Relaxed crystal structures

NaLi4AuO4 (C2/m), relaxed in r2SCAN+rVV10:
{"group": "C2/m", "cell": {"a": 4.726, "b": 9.703, "c": 4.729, "beta": 99.35}, "sites": [["Na", "2a", 0, 0, 0], ["Li", "4g", 0, 0.278, 0], ["Li", "4h", 0, 0.2128, 0.5], ["Au", "2d", 0, 0.5, 0.5], ["O", "8j", 0.2241, 0.3488, 0.7359]]}

NaTcO4 (I41/a), relaxed in r2SCAN+rVV10:
{"group": "I4_1/a", "origin": 2, "cell": {"a": 5.242, "c": 11.547}, "sites": [["Na", "4b", 0, 0.25, 0.625], ["Tc", "4a", 0, 0.25, 0.125], ["O", "16f", 0.136, 0.0154, 0.2085]]}

NaNbO3 (R-3c), relaxed in r2SCAN+rVV10:
{"group": "R-3c", "cell": {"a": 5.478, "c": 13.543}, "sites": [["Na", "6a", 0, 0, 0.25], ["Nb", "6b", 0, 0, 0], ["O", "18e", 0.0975, "1/3", "1/12"]]}
